Relaxed structures from a DFT study of the threading screw (c-type) dislocation in InN (P63mc)

They can include metastable forms and reference structures, such as a clean host or a free molecule. Learned potentials proposed many of the starting structures, and made any amorphous part.

A clean dipole's atoms and cell (168 In and 168 N atoms), relaxed in r2SCAN:
336
Lattice="19.5246 -21.5008 2.8046 23.0003 21.5008 -3.071 0 0 5.722" pbc="T T T"
N 29.76 13.324 -1.996
N 15.685 13.282 -1.819
N 26.253 13.36 -1.691
N 19.206 13.305 -1.609
N 22.723 13.33 -1.564
In 12.081 11.255 -1.464
In 29.829 11.271 -1.357
N 20.954 16.415 -1.407
N 24.486 16.429 -1.428
In 28.024 8.249 -1.171
In 15.633 11.236 -1.145
In 26.271 11.298 -1.054
In 28.065 14.357 -1.083
N 22.692 19.501 -1.129
In 17.407 8.181 -0.974
In 17.407 14.305 -0.97
In 26.261 5.159 -0.856
In 20.951 8.183 -0.861
In 24.494 8.213 -0.924
In 19.18 11.25 -0.95
In 22.723 11.27 -0.915
In 24.498 14.345 -0.871
In 20.948 14.335 -0.836
In 19.174 5.11 -0.717
In 22.728 5.123 -0.69
In 19.167 17.399 -0.686
In 26.275 17.396 -0.709
In 22.716 17.404 -0.629
In 20.947 2.057 -0.379
In 24.489 2.064 -0.406
N 6.851 2.118 -0.253
N 36.834 5.133 -0.257
In 36.879 1.01 -0.155
In 40.443 1.011 -0.17
In 33.357 0.997 -0.088
In 15.678 -0.978 0.04
In 22.761 -1 0.003
In 26.311 -0.979 0.107
In 1.48 1.011 0.101
N 35.065 8.192 0.138
In 5.044 0.999 0.16
In 38.656 4.068 0.21
N 33.25 5.119 0.249
N 8.622 5.135 0.3
In 24.516 -4.063 0.421
N 10.258 -2.27 0.406
In 8.628 1.046 0.357
N 10.532 2.044 0.524
In 35.115 4.049 0.49
N 31.91 -2.161 0.585
In 12.185 -1.649 0.633
N 10.377 8.188 0.557
N 31.533 8.206 0.589
In 13.982 -4.221 0.688
In 28.01 -4.17 0.745
In 29.891 -1.572 0.666
N 31.391 2.051 0.738
In 6.776 4.102 0.69
N 12.134 11.265 0.709
N 12.163 5.093 0.823
N 29.773 11.295 0.817
N 33.488 -5.174 0.891
N 29.75 5.138 0.911
N 13.906 8.175 0.926
N 8.462 -5.127 0.962
In 33.367 7.145 1.01
In 8.542 7.168 1.045
N 27.991 8.218 0.999
N 15.669 11.254 1.026
In 12.153 -7.198 1.078
In 29.835 -7.162 1.111
N 26.24 11.306 1.118
N 28.018 14.402 1.092
In 10.301 4.072 1.227
N 15.67 5.073 1.241
N 17.432 8.164 1.197
N 24.48 8.192 1.248
N 19.194 11.263 1.222
N 17.43 14.353 1.202
N 36.977 -5.125 1.253
In 10.362 -4.182 1.283
In 31.654 -4.171 1.319
N 13.935 1.955 1.342
In 31.617 4.104 1.317
N 26.249 5.094 1.317
N 20.956 8.169 1.311
In 31.601 10.25 1.29
N 22.716 11.279 1.256
N 20.953 14.367 1.335
N 24.481 14.379 1.301
N 35.239 -2.074 1.419
In 33.388 -7.217 1.53
N 5.031 -5.045 1.457
N 28.008 1.976 1.493
N 19.191 5.068 1.457
N 22.728 5.079 1.485
In 12.083 7.151 1.454
In 29.823 7.207 1.514
N 19.184 17.456 1.487
N 22.715 17.454 1.543
N 26.254 17.462 1.463
In 8.595 -7.176 1.58
N 38.692 -2.002 1.632
In 13.851 10.231 1.575
In 29.833 13.329 1.554
N 6.71 -1.941 1.739
N 17.41 1.971 1.71
In 28.05 10.271 1.666
In 15.628 13.295 1.732
N 20.962 1.989 1.796
N 24.511 1.986 1.77
In 13.846 4.072 1.822
In 15.623 7.154 1.809
In 17.403 10.225 1.838
In 35.166 -4.158 1.876
N 3.206 -1.997 1.902
In 12.082 1.02 1.898
In 28.072 4.104 1.922
In 26.281 7.181 1.875
In 24.506 10.255 1.896
In 19.176 13.303 1.942
In 26.285 13.34 1.858
In 33.474 -1.072 2.046
N 33.559 0.985 1.994
N 36.933 1.093 2.012
N 40.461 1.075 2.002
In 19.176 7.155 2.011
In 22.733 7.168 2.037
In 20.953 10.233 1.952
In 22.725 13.317 1.986
In 6.856 -4.085 2.075
In 29.866 1.013 2.085
In 20.939 16.384 2.142
In 24.498 16.389 2.121
N 15.614 -1.116 2.216
N 19.198 -1.082 2.156
N 22.774 -1.078 2.179
In 17.392 4.087 2.156
In 24.518 4.102 2.211
N 26.362 -1.099 2.281
N 1.487 1.077 2.276
N 5.055 1.096 2.343
In 20.956 4.096 2.27
In 36.913 -1.029 2.386
N 38.637 4.141 2.383
In 22.696 19.449 2.422
N 20.986 -4.128 2.492
In 40.444 -1.032 2.463
In 15.609 1.034 2.462
In 26.307 1.048 2.545
N 17.419 -16.37 2.625
N 20.996 -16.371 2.606
N 17.419 -4.136 2.558
N 24.553 -4.124 2.593
In 19.176 1.037 2.58
In 22.738 1.04 2.607
N 8.618 1.357 2.563
N 24.561 -16.35 2.748
N 19.202 -7.189 2.727
N 22.768 -7.182 2.746
N 12.021 -1.203 2.675
N 29.973 -1.211 2.717
In 1.447 -1.03 2.737
In 4.924 -1.03 2.716
In 8.102 -0.68 2.652
N 35.051 4.142 2.662
N 19.203 -13.318 2.77
N 22.767 -13.302 2.812
N 20.983 -10.245 2.806
In 38.69 2.028 2.824
N 15.629 -13.318 2.899
N 17.42 -10.266 2.866
N 24.549 -10.246 2.915
N 15.644 -7.214 2.891
N 26.33 -7.188 2.937
N 13.868 -4.158 2.853
N 28.105 -4.124 2.909
In 35.136 1.982 2.922
N 6.794 4.22 2.86
N 26.34 -13.298 3.019
In 17.426 -2.021 2.995
In 20.982 -2.022 2.963
In 24.543 -2.011 3.038
N 13.854 -10.253 3.099
In 3.246 2.038 3.104
In 19.209 -17.427 3.203
N 28.117 -10.235 3.172
N 8.582 7.214 3.216
N 33.298 7.169 3.186
In 22.763 -17.424 3.259
N 12.078 -7.17 3.251
N 29.893 -7.151 3.286
In 19.215 -5.102 3.278
In 22.753 -5.094 3.296
In 13.912 -2.026 3.267
In 28.079 -1.99 3.322
In 6.747 2.134 3.297
In 36.884 5.078 3.288
In 20.982 -14.354 3.419
In 20.983 -8.182 3.448
In 15.696 -5.132 3.449
N 10.263 -4.089 3.439
N 10.359 4.19 3.398
In 17.436 -14.359 3.454
In 19.216 -11.28 3.504
In 22.749 -11.262 3.535
N 10.306 -10.22 3.477
In 17.455 -8.207 3.516
In 26.279 -5.106 3.494
N 31.697 -4.076 3.491
N 31.464 4.229 3.472
N 31.537 10.248 3.463
In 24.523 -14.329 3.551
In 15.67 -11.284 3.644
In 24.517 -8.184 3.554
N 12.14 7.154 3.628
In 13.892 -14.365 3.667
In 26.296 -11.253 3.724
N 33.433 -7.162 3.702
N 29.743 7.24 3.682
N 13.901 10.22 3.748
In 13.906 -8.198 3.767
In 28.067 -8.176 3.816
N 8.533 -7.122 3.756
In 33.403 5.108 3.794
In 8.513 5.164 3.847
N 27.995 10.275 3.835
In 12.13 -11.274 3.949
In 12.139 -5.099 3.863
In 29.826 -5.084 3.902
In 29.837 -11.264 4.036
In 10.36 -1.997 4.023
N 12.168 1.184 3.986
In 10.353 2.163 4.03
N 13.939 4.074 3.989
N 15.676 7.141 3.98
N 26.232 7.167 4.047
N 17.441 10.212 4.008
N 35.194 -4.048 4.051
In 31.647 -2.003 4.101
N 27.975 4.098 4.096
In 10.315 8.192 4.106
In 31.615 8.204 4.137
N 20.963 10.219 4.124
N 24.484 10.25 4.068
In 10.371 -8.177 4.18
In 31.6 -8.187 4.188
N 6.78 -3.98 4.249
N 29.582 1.044 4.195
N 19.199 7.121 4.183
N 22.723 7.135 4.209
N 33.464 -0.852 4.263
N 17.434 4.031 4.329
In 33.379 -5.131 4.441
In 31.068 2.422 4.423
N 20.961 4.044 4.441
N 24.482 4.044 4.385
In 12.097 5.124 4.37
In 8.616 -5.092 4.511
In 29.752 5.265 4.469
In 13.856 8.184 4.476
N 36.917 -0.954 4.561
N 40.453 -0.974 4.634
N 15.654 0.932 4.634
N 8.48 -0.797 4.696
N 26.209 0.931 4.718
In 36.917 -5.129 4.804
N 19.185 0.972 4.753
N 22.718 0.971 4.779
In 15.633 5.127 4.79
N 1.471 -0.974 4.907
N 5.018 -0.968 4.88
In 13.819 2.074 4.901
In 5.077 -5.094 5.001
In 35.108 -2.062 4.97
N 38.66 2.09 4.996
N 20.989 -2.079 5.138
In 27.973 2.102 5.056
N 35.089 2.143 5.084
N 17.424 -2.089 5.172
N 24.566 -2.08 5.215
In 38.665 -2.05 5.181
In 6.858 -2.049 5.295
N 3.278 2.081 5.279
In 17.382 2.051 5.254
N 19.207 -17.369 5.376
N 22.773 -17.362 5.432
N 13.954 -2.219 5.422
N 19.21 -5.139 5.451
N 22.77 -5.131 5.469
N 28.101 -2.168 5.49
In 3.25 -2.058 5.454
N 17.421 -14.318 5.626
N 20.988 -14.317 5.59
N 20.988 -8.191 5.619
N 15.693 -5.208 5.617
N 24.543 -14.28 5.721
N 19.212 -11.267 5.674
N 22.762 -11.247 5.704
N 17.443 -8.227 5.686
N 24.54 -8.2 5.724
N 26.305 -5.17 5.665
In 19.208 -1 5.701
N 13.851 -14.325 5.84
N 15.641 -11.274 5.816
In 19.228 -19.468 5.867
N 26.331 -11.239 5.895
N 13.866 -8.225 5.939
N 28.117 -8.192 5.99
N 12.087 -5.184 6.036
In 20.984 -4.068 6.041
N 12.074 -11.265 6.122
N 29.913 -5.121 6.085
In 17.457 -4.07 6.107
In 17.433 -16.404 6.174
In 20.977 -16.398 6.155
N 29.887 -11.266 6.209
In 24.495 -16.351 6.298
In 19.209 -13.328 6.32
In 19.215 -7.152 6.277
In 22.75 -7.144 6.296
In 15.667 -13.338 6.448
In 22.737 -13.301 6.363
In 17.449 -10.263 6.417
In 20.977 -10.228 6.357
N 10.292 -8.189 6.355
N 31.66 -8.203 6.362
In 15.7 -7.213 6.444
In 24.514 -10.233 6.466
In 26.279 -7.181 6.489
In 26.284 -13.289 6.568
In 13.909 -10.263 6.648
In 28.068 -10.231 6.721
In 12.139 -13.325 6.756
In 10.371 -10.237 7.024
N 19.228 -19.421 8.04

A clean dipole's atoms and cell (168 In and 168 N atoms), relaxed in r2SCAN:
336
Lattice="19.4037 -21.5317 2.8612 22.9763 21.5317 -2.8606 0 0 5.722" pbc="T T T"
N 16.237 13.306 -1.705
N 19.753 13.324 -1.481
N 26.762 13.336 -1.543
In 12.649 11.258 -1.353
N 23.256 13.35 -1.426
N 18.003 16.4 -1.439
N 21.493 16.456 -1.267
N 25.026 16.459 -1.291
In 30.331 11.268 -1.168
In 28.57 8.195 -1.015
In 16.185 11.26 -1.028
N 23.262 19.547 -0.961
In 17.947 8.186 -0.854
In 26.794 11.276 -0.901
In 17.956 14.333 -0.852
In 28.565 14.34 -0.931
In 25.028 8.196 -0.792
In 19.725 11.267 -0.824
In 23.257 11.285 -0.78
In 21.49 8.183 -0.738
In 21.487 14.369 -0.703
In 25.033 14.371 -0.731
In 19.702 5.101 -0.605
In 23.271 5.103 -0.581
In 19.703 17.442 -0.554
In 23.263 17.441 -0.484
N 7.296 2.333 -0.164
N 35.663 2.336 -0.1
N 5.582 5.219 0.005
In 2.059 1.004 0.089
In 40.902 1.005 0.108
N 37.381 5.223 0.07
In 16.177 -1.069 0.153
In 26.785 -1.07 0.204
In 5.595 1.069 0.153
In 37.367 1.07 0.204
N 9.172 5.202 0.427
N 33.796 5.209 0.516
N 10.878 -2.19 0.75
In 12.869 -1.227 0.71
In 8.903 1.226 0.71
N 10.941 8.227 0.671
In 14.478 -4.212 0.825
N 32.079 -2.193 0.827
In 30.088 -1.226 0.782
In 34.064 1.226 0.782
N 10.894 2.19 0.75
N 32.073 2.193 0.826
In 7.294 4.212 0.825
N 32.035 8.24 0.8
N 12.707 11.291 0.818
In 28.477 -4.212 0.898
In 35.675 4.212 0.897
N 9.067 -5.162 0.957
N 33.884 -5.17 1.046
N 12.705 5.162 0.957
N 30.267 5.17 1.046
N 14.469 8.21 1.047
N 30.281 11.314 1.004
N 16.227 11.294 1.144
In 12.668 -7.218 1.161
In 9.103 7.218 1.161
N 28.511 8.226 1.156
N 28.533 14.408 1.243
In 30.28 -7.219 1.271
In 33.872 7.219 1.271
N 17.986 8.196 1.318
N 19.742 11.295 1.348
N 26.761 11.311 1.271
N 17.98 14.397 1.321
N 5.543 -5.123 1.357
In 10.936 -4.198 1.403
N 7.295 -2.103 1.422
N 14.477 2.103 1.423
In 10.835 4.198 1.404
N 16.229 5.123 1.357
N 26.745 5.132 1.422
N 21.492 8.182 1.436
N 24.995 8.208 1.38
N 23.246 11.308 1.393
N 25.014 14.414 1.442
In 32.017 -4.199 1.489
N 35.661 -2.107 1.488
N 28.491 2.107 1.487
In 32.135 4.199 1.488
In 32.099 10.274 1.508
N 21.492 14.41 1.47
In 9.131 -7.211 1.58
N 19.722 5.073 1.57
N 23.255 5.076 1.594
In 12.641 7.211 1.58
N 19.723 17.513 1.622
In 33.817 -7.215 1.69
In 30.334 7.215 1.689
In 14.417 10.263 1.693
In 30.342 13.346 1.737
N 23.258 17.493 1.688
N 3.846 -1.975 1.813
In 9.218 -1.204 1.769
In 33.74 -1.206 1.84
In 12.554 1.204 1.769
In 30.412 1.206 1.839
N 17.925 1.975 1.813
In 28.563 10.272 1.833
In 16.179 13.336 1.846
In 7.376 -4.165 1.929
N 39.107 -1.977 1.85
N 21.486 1.985 1.9
N 25.045 1.977 1.85
In 14.396 4.165 1.93
In 16.183 7.192 1.93
In 35.578 -4.169 2.004
In 28.574 4.169 2.003
In 26.792 7.199 2.009
In 17.954 10.255 1.96
In 25.023 10.265 2.037
In 26.801 13.346 2.007
In 19.716 7.161 2.13
In 21.491 10.247 2.081
In 19.72 13.336 2.069
In 23.258 13.349 2.123
In 17.933 16.417 2.112
In 23.261 7.163 2.158
In 3.846 -4.088 2.264
N 16.092 -1.108 2.333
N 19.693 -1.08 2.265
N 23.273 -1.08 2.284
N 2.079 1.08 2.265
N 5.68 1.108 2.333
N 40.878 1.08 2.284
In 17.926 4.088 2.265
In 25.045 4.09 2.307
In 21.477 16.429 2.28
In 25.046 16.43 2.256
N 26.872 -1.108 2.384
N 37.28 1.108 2.384
In 21.485 4.091 2.377
In 5.662 -1.037 2.525
In 16.109 1.037 2.525
N 21.481 -4.126 2.601
In 37.296 -1.037 2.577
In 26.856 1.037 2.577
In 23.264 19.483 2.584
N 17.922 -16.382 2.72
N 21.466 -16.384 2.697
N 17.909 -4.125 2.666
N 25.051 -4.128 2.708
In 2.076 -1.036 2.684
In 40.881 -1.036 2.703
In 19.695 1.036 2.684
In 23.27 1.036 2.703
N 19.699 -7.178 2.83
N 19.697 -13.32 2.866
N 23.231 -13.297 2.922
N 21.469 -10.242 2.911
N 23.256 -7.182 2.859
N 16.163 -13.294 2.986
N 17.929 -10.244 2.958
N 25.023 -10.246 3.041
N 16.144 -7.176 2.989
N 14.335 -4.092 2.973
N 28.622 -4.093 3.046
N 7.437 4.092 2.973
N 35.53 4.093 3.046
N 26.811 -7.179 3.07
In 17.911 -2.011 3.105
In 21.48 -2.021 3.07
In 25.049 -2.012 3.142
In 3.861 2.011 3.105
In 39.103 2.012 3.142
N 26.794 -13.298 3.162
N 14.377 -10.238 3.174
In 19.697 -17.459 3.289
N 12.604 -13.29 3.273
N 28.574 -10.243 3.321
N 12.598 -7.157 3.331
N 9.174 7.157 3.332
In 16.174 -17.442 3.397
In 23.222 -17.443 3.355
N 30.353 -7.162 3.442
In 19.706 -5.093 3.386
In 23.248 -5.095 3.409
In 14.322 -1.944 3.411
In 7.45 1.944 3.411
N 33.799 7.162 3.442
In 17.942 -14.372 3.55
In 21.462 -14.373 3.521
N 10.834 -10.227 3.51
In 28.64 -1.943 3.475
In 35.512 1.943 3.475
N 10.938 10.227 3.511
In 19.708 -11.284 3.603
In 17.95 -8.186 3.616
In 21.47 -8.181 3.556
In 16.172 -5.09 3.567
In 26.781 -5.089 3.632
N 10.831 -4.017 3.578
N 10.94 4.017 3.578
In 5.599 5.09 3.567
In 37.37 5.089 3.632
In 24.969 -14.32 3.683
In 16.189 -11.268 3.732
In 23.222 -11.265 3.651
In 24.997 -8.183 3.679
N 32.121 -4.021 3.663
N 32.03 4.021 3.662
N 32.041 10.24 3.68
In 14.434 -14.321 3.763
N 9.076 -7.132 3.754
N 12.695 7.132 3.754
In 26.753 -11.26 3.866
In 14.424 -8.188 3.854
N 33.869 -7.142 3.863
N 9.094 -0.825 3.939
N 12.678 0.825 3.939
N 30.283 7.142 3.863
N 14.467 10.218 3.865
N 30.279 13.322 3.908
In 12.657 -11.263 4.011
In 28.523 -8.186 3.965
In 12.674 -5.098 3.989
N 33.862 -0.827 4.011
N 30.29 0.826 4.009
In 9.098 5.098 3.989
N 28.521 10.238 4.005
In 30.278 -5.098 4.078
N 7.333 -4.018 4.11
N 14.438 4.018 4.11
In 33.874 5.097 4.077
N 16.215 7.124 4.104
N 17.987 10.221 4.132
In 30.286 -11.26 4.201
In 10.898 -8.19 4.223
N 35.615 -4.024 4.183
N 28.536 4.024 4.183
N 26.768 7.135 4.182
In 10.874 8.19 4.223
N 25.006 10.237 4.209
In 10.892 -1.986 4.317
N 12.674 -0.57 4.258
N 30.287 -0.567 4.329
N 9.098 0.57 4.257
N 33.865 0.566 4.33
In 10.88 1.986 4.317
N 19.734 7.118 4.303
N 23.256 7.121 4.331
N 21.502 10.224 4.254
In 32.049 -8.192 4.352
N 3.818 -4.016 4.441
In 32.066 -1.988 4.393
In 32.086 1.987 4.393
N 17.954 4.015 4.441
In 32.103 8.192 4.352
In 9.155 -5.106 4.51
N 21.49 4.039 4.549
N 25.025 4.018 4.483
In 12.617 5.106 4.511
In 33.797 -5.11 4.6
In 30.355 5.11 4.599
In 14.406 8.186 4.598
N 5.589 -0.871 4.726
N 16.182 0.871 4.726
N 37.363 -0.871 4.777
N 26.789 0.872 4.777
In 5.616 -5.108 4.908
N 2.06 -0.97 4.858
N 40.891 -0.969 4.877
N 19.712 0.97 4.859
N 23.261 0.97 4.877
In 16.156 5.108 4.908
In 7.383 -2.015 4.971
In 35.575 -2.019 5.036
In 14.389 2.015 4.971
In 28.577 2.019 5.036
In 26.815 5.114 4.973
N 21.484 -2.084 5.244
N 17.949 -2.11 5.279
N 25.018 -2.112 5.316
N 3.823 2.109 5.279
N 39.133 2.112 5.316
In 3.872 -2.025 5.355
In 39.085 -2.026 5.393
In 17.9 2.025 5.356
In 21.484 2.049 5.445
In 25.067 2.026 5.393
N 19.695 -17.405 5.462
N 23.267 -17.406 5.527
N 16.125 -17.404 5.569
N 19.709 -5.147 5.558
N 23.253 -5.15 5.582
N 14.476 -2.333 5.558
N 28.489 -2.336 5.623
N 21.477 -14.353 5.691
N 17.92 -14.35 5.72
N 21.478 -8.212 5.727
N 16.19 -5.219 5.727
N 19.707 -11.289 5.772
N 23.246 -11.288 5.82
N 17.945 -8.235 5.783
N 25.012 -8.238 5.847
N 26.771 -5.223 5.793
In 19.712 -1.004 5.811
In 23.25 -1.005 5.83
In 19.695 -19.51 5.931
N 14.365 -14.353 5.93
N 25.032 -14.355 5.851
N 16.152 -11.286 5.902
N 26.799 -11.294 6.036
N 14.381 -8.234 6.023
N 28.571 -8.242 6.135
N 12.6 -5.202 6.149
In 21.47 -16.439 6.247
N 12.601 -11.289 6.181
N 30.356 -5.209 6.238
In 17.954 -4.089 6.216
In 21.478 -4.072 6.15
In 17.928 -16.437 6.27
In 25.002 -4.09 6.258
In 19.705 -13.35 6.417
N 10.831 -8.227 6.392
In 19.714 -7.159 6.382
In 23.234 -7.16 6.411
In 16.178 -13.349 6.54
In 23.226 -13.345 6.477
In 17.954 -10.267 6.512
In 21.468 -10.248 6.464
N 32.117 -8.24 6.522
In 16.207 -7.212 6.544
In 24.986 -10.264 6.594
In 26.742 -7.211 6.624
In 26.752 -13.343 6.715
In 14.423 -10.272 6.726
In 12.652 -13.346 6.826
In 28.518 -10.269 6.873
In 10.89 -10.272 7.061
N 19.691 -19.448 8.105
